Relaxed crystal structures

V4C (I41/amd), relaxed in r2SCAN:
{"group": "I4_1/amd", "origin": 2, "cell": {"a": 6.557, "c": 5.483}, "sites": [["V", "16h", 0, 0.0512, 0.2119], ["C", "4a", 0, 0.75, 0.125]]}

V4Ir4C3 (R-3m), no spin, relaxed in r2SCAN:
{"group": "R-3m", "cell": {"a": 2.818, "c": 54.106}, "sites": [["C", "3a", 0, 0, 0], ["V", "6c", 0, 0, 0.3566], ["C", "6c", 0, 0, 0.7125], ["V", "6c", 0, 0, 0.0663], ["Ir", "6c", 0, 0, 0.4387], ["Ir", "6c", 0, 0, 0.8136]]}

TaV3C (C2/m), relaxed in r2SCAN:
{"group": "C2/m", "cell": {"a": 9.984, "b": 3.059, "c": 9.232, "beta": 113.51}, "sites": [["C", "4i", 0.0048, 0, 0.2399], ["V", "4i", 0.1481, 0, 0.4628], ["V", "4i", 0.8556, 0, 0.0237], ["Ta", "4i", 0.3836, 0, 0.3037], ["V", "4i", 0.6186, 0, 0.194]]}

V6SiC4 (P63/mmc), relaxed in r2SCAN:
{"group": "P6_3/mmc", "cell": {"a": 2.924, "c": 30.511}, "sites": [["V", "4f", "1/3", "2/3", 0.0364], ["C", "4e", 0, 0, 0.0709], ["V", "4f", "2/3", "1/3", 0.1116], ["C", "4f", "1/3", "2/3", 0.1515], ["V", "4e", 0, 0, 0.187], ["Si", "2d", "2/3", "1/3", 0.25]]}
